Relaxed structures from a DFT study of Al on Mo's site at the 1/2⟨111⟩ edge dislocation in Mo (Im-3m)

They can include metastable forms and reference structures, such as a clean host or a free molecule. Learned potentials proposed many of the starting structures, and made any amorphous part.

The defect in the dipole's cell (AlMo608), relaxed in PBEsol with the first 429 atoms held:
609
Lattice="39.4671 0 0 0.48 30.9928 -2.5555 0 0 7.6665" pbc="T T T"
Mo 0.737 15.525 -1.279
Mo 19.166 15.548 -1.276
Mo 3.352 15.666 -1.283
Mo 16.553 15.688 -1.271
Mo 5.978 15.79 -1.285
Mo 13.926 15.808 -1.269
Mo 8.623 15.868 -1.281
Mo 11.278 15.875 -1.274
Mo 19.305 20.083 -1.265
Mo 3.249 20.169 -1.292
Mo 16.651 20.191 -1.264
Mo 5.921 20.255 -1.288
Mo 8.605 20.305 -1.281
Mo 11.294 20.31 -1.274
Mo 13.979 20.27 -1.267
Mo 3.116 24.606 -1.279
Mo 16.776 24.633 -1.279
Mo 5.853 24.684 -1.278
Mo 8.585 24.732 -1.278
Mo 11.314 24.739 -1.277
Mo 14.043 24.704 -1.277
Mo 19.711 28.874 -1.284
Mo 2.982 28.958 -1.275
Mo 16.897 29.002 -1.282
Mo 5.782 29.067 -1.276
Mo 8.563 29.141 -1.276
Mo 14.105 29.103 -1.283
Mo 11.332 29.156 -1.281
Mo 7.921 9.15 -0.061
Mo 0.536 0.027 -0.001
Mo 17.433 0.123 -0.001
Mo 3.369 0.162 -0.002
Mo 6.193 0.287 -0.003
Mo 14.602 0.259 -0.001
Mo 8.998 0.365 -0.001
Mo 11.792 0.355 -0.001
Mo 26 4.092 0.002
Mo 28.751 4.053 -0.001
Mo 31.499 4.063 -0.003
Mo 34.255 4.121 -0.004
Mo 23.237 4.174 0.003
Mo 37.024 4.211 -0.005
Mo 0.342 4.321 -0.009
Mo 20.457 4.281 0.006
Mo 3.151 4.448 -0.015
Mo 17.654 4.41 0.012
Mo 6.005 4.602 -0.018
Mo 14.806 4.567 0.015
Mo 11.882 4.737 0
Mo 8.942 4.756 -0.001
Mo 26.061 8.509 -0.007
Mo 28.769 8.474 -0.003
Mo 31.477 8.481 0.001
Mo 34.185 8.527 0.005
Mo 23.36 8.578 -0.009
Mo 36.887 8.604 0.007
Mo 20.668 8.673 -0.008
Mo 39.581 8.703 0.005
Mo 2.783 8.817 0
Mo 17.996 8.785 -0.003
Mo 15.368 8.926 0.015
Mo 5.402 8.957 -0.021
Mo 10.372 9.237 0.008
Mo 28.786 12.909 -0.006
Mo 31.459 12.915 0.003
Mo 26.12 12.958 -0.013
Mo 34.122 12.977 0.009
Mo 23.472 13.054 -0.015
Mo 36.768 13.08 0.011
Mo 20.845 13.179 -0.012
Mo 39.395 13.207 0.009
Mo 2.541 13.349 0.006
Mo 18.233 13.32 -0.008
Mo 5.145 13.5 0.004
Mo 15.631 13.474 -0.004
Mo 7.76 13.626 0.002
Mo 13.021 13.609 -0.001
Mo 10.391 13.67 0
Mo 20.969 17.727 0.007
Mo 39.271 17.75 -0.011
Mo 2.426 17.883 -0.013
Mo 18.353 17.864 0.012
Mo 5.066 17.995 -0.012
Mo 15.719 17.981 0.014
Mo 7.724 18.072 -0.007
Mo 10.396 18.096 0.002
Mo 13.065 18.064 0.01
Mo 2.286 22.367 -0.008
Mo 15.813 22.448 0.007
Mo 18.508 22.36 0.006
Mo 4.986 22.452 -0.007
Mo 7.693 22.509 -0.004
Mo 10.401 22.529 0.001
Mo 13.109 22.507 0.004
Mo 2.124 26.756 0.004
Mo 18.688 26.756 -0.007
Mo 4.898 26.854 0.002
Mo 7.657 26.924 0.001
Mo 10.407 26.95 0
Mo 13.156 26.926 -0.003
Mo 15.914 26.857 -0.004
Mo 21.696 30.924 -0.001
Mo 12.836 9.119 0.058
Mo 4.847 6.682 1.25
Mo 7.726 6.818 1.226
Mo 22.242 2.038 1.281
Mo 36.157 2.006 1.274
Mo 38.969 2.127 1.272
Mo 19.421 2.17 1.283
Mo 2.33 2.26 1.269
Mo 16.58 2.319 1.285
Mo 5.179 2.408 1.269
Mo 8.033 2.543 1.271
Mo 13.721 2.477 1.281
Mo 10.875 2.571 1.279
Mo 25.12 6.316 1.276
Mo 27.85 6.268 1.276
Mo 30.578 6.262 1.276
Mo 33.309 6.298 1.277
Mo 22.385 6.396 1.278
Mo 36.044 6.367 1.277
Mo 19.643 6.496 1.283
Mo 38.785 6.46 1.275
Mo 2.066 6.567 1.267
Mo 16.886 6.612 1.296
Mo 14.068 6.742 1.31
Mo 11.056 6.852 1.3
Mo 27.882 10.699 1.27
Mo 30.571 10.69 1.277
Mo 33.258 10.725 1.284
Mo 22.534 10.842 1.262
Mo 25.2 10.752 1.264
Mo 35.934 10.801 1.29
Mo 38.594 10.906 1.29
Mo 1.764 11.03 1.288
Mo 19.887 10.957 1.265
Mo 17.268 11.093 1.27
Mo 4.369 11.178 1.281
Mo 14.681 11.264 1.281
Mo 6.945 11.353 1.271
Mo 12.107 11.42 1.286
Mo 9.524 11.462 1.274
Mo 22.646 15.356 1.27
Mo 38.463 15.43 1.279
Mo 20.036 15.499 1.276
Mo 1.608 15.573 1.275
Mo 17.425 15.642 1.284
Mo 4.225 15.71 1.271
Mo 6.857 15.822 1.271
Mo 14.804 15.772 1.287
Mo 9.509 15.879 1.276
Mo 12.163 15.86 1.284
Mo 1.477 20.097 1.264
Mo 4.138 20.201 1.263
Mo 14.872 20.248 1.29
Mo 17.538 20.157 1.291
Mo 6.814 20.276 1.27
Mo 9.502 20.311 1.276
Mo 12.19 20.302 1.284
Mo 4.029 24.635 1.277
Mo 17.689 24.604 1.276
Mo 6.765 24.704 1.276
Mo 9.495 24.739 1.278
Mo 12.223 24.732 1.278
Mo 14.953 24.684 1.278
Mo 1.106 28.876 1.282
Mo 3.917 28.997 1.28
Mo 17.833 28.961 1.272
Mo 6.712 29.097 1.28
Mo 12.255 29.145 1.275
Mo 15.033 29.074 1.272
Mo 9.486 29.154 1.278
Mo 37.95 4.246 2.55
Mo 1.275 4.361 2.545
Mo 4.096 4.495 2.539
Mo 6.971 4.659 2.537
Mo 26.964 8.493 2.55
Mo 21.564 8.639 2.547
Mo 24.26 8.552 2.547
Mo 6.254 9.014 2.521
Mo 8.748 9.203 2.507
Mo 27.007 12.936 2.544
Mo 24.353 13.019 2.54
Mo 21.718 13.135 2.542
Mo 19.102 13.271 2.546
Mo 0.676 17.796 2.544
Mo 3.303 17.923 2.542
Mo 5.95 18.025 2.544
Mo 3.185 22.398 2.547
Mo 5.887 22.475 2.549
Mo 19.617 26.718 2.547
Mo 1.48 0.072 2.554
Mo 18.378 0.075 2.554
Mo 4.312 0.206 2.554
Mo 15.544 0.216 2.554
Mo 7.13 0.321 2.553
Mo 12.727 0.331 2.556
Mo 9.93 0.373 2.554
Mo 24.16 4.143 2.558
Mo 26.917 4.074 2.557
Mo 29.666 4.051 2.554
Mo 32.417 4.078 2.552
Mo 35.176 4.148 2.552
Mo 21.386 4.243 2.561
Mo 18.592 4.365 2.566
Mo 15.761 4.51 2.57
Mo 12.871 4.684 2.567
Mo 9.923 4.78 2.555
Mo 29.671 8.472 2.554
Mo 32.38 8.492 2.558
Mo 35.087 8.55 2.561
Mo 37.787 8.635 2.562
Mo 1.008 8.739 2.56
Mo 18.882 8.746 2.551
Mo 3.665 8.86 2.552
Mo 16.235 8.876 2.562
Mo 13.665 9.045 2.599
Mo 11.18 9.222 2.593
Mo 29.677 12.905 2.552
Mo 32.348 12.93 2.561
Mo 35.006 13.008 2.566
Mo 37.646 13.12 2.566
Mo 0.801 13.253 2.564
Mo 3.409 13.399 2.561
Mo 16.498 13.422 2.551
Mo 6.015 13.547 2.559
Mo 13.892 13.569 2.553
Mo 8.635 13.652 2.557
Mo 11.269 13.661 2.556
Mo 19.227 17.82 2.566
Mo 16.6 17.945 2.569
Mo 13.952 18.041 2.567
Mo 8.614 18.086 2.55
Mo 11.287 18.092 2.56
Mo 19.405 22.326 2.561
Mo 16.712 22.421 2.562
Mo 8.596 22.52 2.553
Mo 11.304 22.526 2.557
Mo 14.012 22.491 2.56
Mo 3.05 26.791 2.558
Mo 16.837 26.826 2.55
Mo 5.819 26.882 2.557
Mo 8.574 26.938 2.556
Mo 11.323 26.948 2.554
Mo 14.074 26.907 2.552
Mo 39.539 30.976 2.555
Mo 23.177 1.997 3.836
Mo 37.092 2.045 3.829
Mo 20.364 2.124 3.837
Mo 0.443 2.17 3.827
Mo 3.277 2.308 3.824
Mo 17.53 2.267 3.84
Mo 14.674 2.425 3.839
Mo 6.132 2.458 3.825
Mo 8.98 2.568 3.826
Mo 11.822 2.555 3.837
Mo 26.031 6.296 3.831
Mo 28.759 6.262 3.831
Mo 31.488 6.269 3.831
Mo 34.22 6.318 3.832
Mo 23.297 6.366 3.832
Mo 36.957 6.397 3.832
Mo 0.233 6.494 3.828
Mo 20.558 6.461 3.835
Mo 2.987 6.605 3.816
Mo 17.809 6.572 3.845
Mo 5.788 6.724 3.801
Mo 8.73 6.847 3.791
Mo 26.093 10.73 3.821
Mo 28.778 10.691 3.827
Mo 31.467 10.697 3.834
Mo 34.152 10.747 3.842
Mo 23.421 10.809 3.817
Mo 36.823 10.834 3.845
Mo 20.767 10.916 3.819
Mo 39.476 10.945 3.845
Mo 18.138 11.045 3.824
Mo 2.636 11.076 3.842
Mo 5.231 11.236 3.833
Mo 15.54 11.203 3.832
Mo 7.805 11.399 3.826
Mo 12.967 11.376 3.841
Mo 10.387 11.468 3.835
Mo 23.518 15.311 3.824
Mo 36.719 15.337 3.837
Mo 20.905 15.451 3.829
Mo 39.334 15.478 3.833
Mo 2.48 15.62 3.828
Mo 18.296 15.595 3.837
Mo 15.679 15.732 3.841
Mo 5.101 15.752 3.825
Mo 7.739 15.848 3.828
Mo 13.045 15.837 3.841
Mo 10.394 15.881 3.835
Mo 2.362 20.134 3.819
Mo 18.423 20.121 3.846
Mo 5.028 20.23 3.821
Mo 15.762 20.221 3.846
Mo 7.709 20.293 3.827
Mo 10.398 20.313 3.834
Mo 13.085 20.288 3.841
Mo 2.202 24.575 3.833
Mo 18.602 24.572 3.83
Mo 4.942 24.661 3.832
Mo 7.675 24.72 3.832
Mo 10.405 24.741 3.833
Mo 13.133 24.72 3.833
Mo 15.864 24.66 3.832
Mo 2.045 28.918 3.836
Mo 18.771 28.919 3.827
Mo 4.851 29.034 3.835
Mo 15.964 29.04 3.828
Mo 7.638 29.122 3.835
Mo 13.179 29.128 3.829
Mo 10.409 29.159 3.832
Mo 15.018 6.695 3.86
Mo 12.106 6.833 3.881
Mo 19.324 0.027 5.11
Mo 2.425 0.117 5.11
Mo 5.254 0.248 5.109
Mo 16.488 0.17 5.109
Mo 8.065 0.348 5.109
Mo 13.663 0.298 5.111
Mo 10.86 0.369 5.109
Mo 25.081 4.116 5.113
Mo 27.834 4.061 5.111
Mo 30.582 4.054 5.108
Mo 33.335 4.097 5.107
Mo 22.313 4.207 5.115
Mo 36.099 4.179 5.106
Mo 19.526 4.322 5.119
Mo 38.878 4.283 5.103
Mo 2.211 4.403 5.099
Mo 5.047 4.546 5.093
Mo 16.71 4.458 5.126
Mo 13.843 4.626 5.127
Mo 7.948 4.712 5.099
Mo 10.895 4.772 5.108
Mo 25.16 8.528 5.103
Mo 27.866 8.482 5.106
Mo 30.574 8.474 5.11
Mo 33.283 8.508 5.114
Mo 22.462 8.607 5.102
Mo 35.988 8.576 5.117
Mo 19.774 8.708 5.104
Mo 38.685 8.668 5.117
Mo 1.898 8.776 5.114
Mo 17.114 8.829 5.112
Mo 4.54 8.907 5.101
Mo 14.512 8.981 5.139
Mo 7.095 9.082 5.061
Mo 9.574 9.234 5.087
Mo 27.895 12.919 5.101
Mo 30.568 12.907 5.111
Mo 25.235 12.986 5.096
Mo 33.236 12.951 5.118
Mo 35.888 13.042 5.121
Mo 22.594 13.093 5.096
Mo 19.972 13.224 5.099
Mo 38.521 13.163 5.121
Mo 1.672 13.3 5.119
Mo 4.277 13.45 5.115
Mo 17.365 13.37 5.104
Mo 14.762 13.523 5.107
Mo 6.886 13.59 5.114
Mo 12.146 13.64 5.111
Mo 9.513 13.667 5.112
Mo 1.55 17.84 5.099
Mo 20.099 17.774 5.12
Mo 17.478 17.906 5.124
Mo 4.184 17.96 5.098
Mo 14.837 18.013 5.123
Mo 6.836 18.051 5.101
Mo 9.504 18.094 5.109
Mo 12.177 18.081 5.118
Mo 4.085 22.426 5.103
Mo 17.611 22.392 5.118
Mo 6.79 22.494 5.105
Mo 9.499 22.527 5.11
Mo 12.207 22.519 5.113
Mo 14.913 22.471 5.117
Mo 3.974 26.824 5.113
Mo 17.761 26.792 5.105
Mo 6.739 26.905 5.112
Mo 9.491 26.947 5.111
Mo 12.239 26.94 5.108
Mo 14.993 26.884 5.107
Mo 20.75 30.972 5.11
Mo 12.011 9.179 5.168
Mo 6.746 6.771 6.35
Mo 21.304 2.08 6.392
Mo 38.03 2.085 6.383
Mo 1.385 2.214 6.382
Mo 18.477 2.218 6.394
Mo 4.227 2.357 6.38
Mo 15.628 2.372 6.396
Mo 7.084 2.505 6.384
Mo 12.77 2.521 6.391
Mo 9.927 2.575 6.386
Mo 24.209 6.34 6.387
Mo 26.94 6.28 6.386
Mo 29.668 6.26 6.387
Mo 32.398 6.281 6.387
Mo 35.132 6.341 6.387
Mo 21.472 6.427 6.389
Mo 37.871 6.428 6.387
Mo 1.149 6.53 6.381
Mo 18.727 6.533 6.397
Mo 3.913 6.644 6.367
Mo 15.956 6.653 6.412
Mo 13.098 6.794 6.433
Mo 9.837 6.851 6.375
Mo 26.987 10.712 6.378
Mo 29.674 10.688 6.385
Mo 32.363 10.709 6.392
Mo 24.31 10.779 6.374
Mo 35.044 10.772 6.399
Mo 21.649 10.878 6.373
Mo 37.71 10.868 6.401
Mo 0.888 10.987 6.401
Mo 19.011 11 6.377
Mo 3.505 11.125 6.396
Mo 16.403 11.146 6.383
Mo 6.089 11.297 6.385
Mo 13.826 11.325 6.396
Mo 8.665 11.438 6.381
Mo 11.248 11.452 6.396
Mo 21.775 15.403 6.383
Mo 37.592 15.383 6.391
Mo 29.692 19.539 -1.284
Mo 27.111 19.63 -1.29
Mo 32.267 19.605 -1.271
Mo 24.533 19.796 -1.278
Mo 34.845 19.761 -1.277
Mo 37.44 19.924 -1.288
Mo 21.934 19.952 -1.27
Mo 0.597 20.057 -1.292
Mo 27.956 24.171 -1.337
Mo 25.046 24.303 -1.302
Mo 22.264 24.427 -1.294
Mo 37.088 24.395 -1.265
Mo 19.514 24.537 -1.282
Mo 39.84 24.509 -1.275
Mo 28.245 28.448 -1.285
Mo 31.097 28.432 -1.27
Mo 33.93 28.53 -1.277
Mo 25.396 28.579 -1.286
Mo 22.543 28.733 -1.287
Mo 36.797 28.695 -1.271
Mo 39.63 28.832 -1.274
Mo 31.338 24.134 -1.229
Mo 34.282 24.27 -1.242
Mo 28.803 17.344 -0.001
Mo 26.182 17.433 0.002
Mo 31.437 17.352 -0.002
Mo 34.057 17.453 -0.005
Mo 23.575 17.577 0.003
Mo 36.664 17.601 -0.007
Mo 28.895 21.778 -0.042
Mo 31.336 21.789 0.048
Mo 26.407 21.954 -0.039
Mo 33.829 21.979 0.031
Mo 23.836 22.122 -0.007
Mo 36.413 22.139 0.001
Mo 21.189 22.252 0.002
Mo 39.067 22.263 -0.006
Mo 30.145 26.215 -0.003
Mo 27.186 26.317 -0.015
Mo 33.102 26.331 0.011
Mo 24.307 26.492 -0.016
Mo 35.975 26.505 0.012
Mo 21.481 26.634 -0.012
Mo 38.798 26.641 0.008
Mo 30.144 30.621 -0.002
Mo 27.343 30.676 0
Mo 32.945 30.683 -0.003
Mo 24.529 30.784 0
Mo 35.761 30.794 -0.002
Mo 38.595 30.931 -0.001
Mo 28.976 24.136 1.227
Mo 25.999 24.256 1.236
Mo 30.587 1.848 1.274
Mo 25.039 1.929 1.28
Mo 27.819 1.856 1.279
Mo 33.36 1.901 1.274
Mo 27.91 15.141 1.271
Mo 30.563 15.125 1.277
Mo 25.269 15.229 1.267
Mo 33.213 15.18 1.284
Mo 35.846 15.291 1.283
Mo 30.546 19.543 1.282
Mo 27.972 19.59 1.269
Mo 33.127 19.65 1.287
Mo 25.394 19.737 1.272
Mo 35.707 19.819 1.273
Mo 22.804 19.904 1.283
Mo 20.185 20.042 1.289
Mo 38.311 19.971 1.265
Mo 32.335 24.182 1.335
Mo 35.228 24.315 1.297
Mo 23.183 24.385 1.259
Mo 38.006 24.436 1.289
Mo 1.289 24.542 1.278
Mo 20.431 24.503 1.271
Mo 29.19 28.429 1.266
Mo 26.357 28.518 1.273
Mo 32.043 28.457 1.281
Mo 34.892 28.592 1.283
Mo 23.49 28.684 1.268
Mo 37.743 28.742 1.283
Mo 20.653 28.828 1.27
Mo 34.927 17.5 2.549
Mo 37.533 17.651 2.548
Mo 27.234 21.887 2.5
Mo 24.702 22.07 2.539
Mo 0.493 22.3 2.548
Mo 31.15 26.29 2.517
Mo 25.256 26.439 2.533
Mo 22.42 26.589 2.542
Mo 29.681 17.336 2.555
Mo 27.053 17.395 2.555
Mo 32.311 17.377 2.553
Mo 24.442 17.524 2.558
Mo 21.839 17.679 2.562
Mo 29.705 21.806 2.561
Mo 32.17 21.84 2.607
Mo 34.682 22.034 2.572
Mo 22.076 22.213 2.557
Mo 37.292 22.185 2.554
Mo 28.196 26.252 2.559
Mo 34.07 26.396 2.57
Mo 36.921 26.553 2.567
Mo 39.732 26.682 2.562
Mo 28.281 30.646 2.554
Mo 31.075 30.632 2.554
Mo 25.468 30.742 2.555
Mo 33.878 30.711 2.555
Mo 36.705 30.84 2.553
Mo 22.64 30.877 2.555
Mo 28.744 1.846 3.834
Mo 25.971 1.895 3.835
Mo 31.511 1.859 3.829
Mo 34.293 1.935 3.83
Mo 28.794 15.127 3.827
Mo 31.448 15.134 3.836
Mo 26.147 15.194 3.824
Mo 34.093 15.213 3.839
Mo 28.828 19.562 3.821
Mo 31.411 19.572 3.844
Mo 26.249 19.673 3.825
Mo 33.99 19.695 3.837
Mo 23.671 19.851 3.836
Mo 36.572 19.873 3.827
Mo 21.061 19.998 3.843
Mo 39.187 20.016 3.82
Mo 26.937 24.207 3.786
Al 30.17 24.161 3.827
Mo 24.122 24.347 3.808
Mo 21.344 24.464 3.824
Mo 38.926 24.473 3.838
Mo 30.143 28.432 3.833
Mo 27.295 28.485 3.82
Mo 32.992 28.495 3.843
Mo 24.443 28.63 3.824
Mo 35.844 28.642 3.839
Mo 21.596 28.781 3.825
Mo 38.688 28.787 3.838
Mo 33.351 24.22 3.873
Mo 36.152 24.358 3.853
Mo 30.559 17.338 5.108
Mo 27.929 17.365 5.11
Mo 33.186 17.411 5.107
Mo 25.312 17.478 5.113
Mo 35.797 17.548 5.105
Mo 22.707 17.627 5.116
Mo 38.402 17.701 5.102
Mo 28.063 21.819 5.062
Mo 30.522 21.809 5.117
Mo 25.56 22.015 5.086
Mo 35.544 22.087 5.121
Mo 22.96 22.17 5.108
Mo 38.179 22.227 5.105
Mo 1.39 22.334 5.103
Mo 20.299 22.29 5.116
Mo 29.142 26.279 5.143
Mo 32.095 26.26 5.104
Mo 26.216 26.38 5.092
Mo 23.36 26.542 5.095
Mo 35.029 26.454 5.129
Mo 37.859 26.597 5.12
Mo 1.196 26.72 5.116
Mo 20.547 26.677 5.1
Mo 29.213 30.629 5.109
Mo 26.411 30.702 5.109
Mo 32.007 30.651 5.11
Mo 23.584 30.831 5.111
Mo 34.822 30.751 5.109
Mo 37.649 30.884 5.109
Mo 33 21.91 5.16
Mo 29.665 1.842 6.388
Mo 26.895 1.873 6.391
Mo 32.436 1.879 6.384
Mo 24.111 1.96 6.39
Mo 35.222 1.967 6.386
Mo 29.679 15.122 6.386
Mo 27.028 15.165 6.379
Mo 32.332 15.153 6.392
Mo 34.971 15.25 6.396
Mo 24.393 15.267 6.379
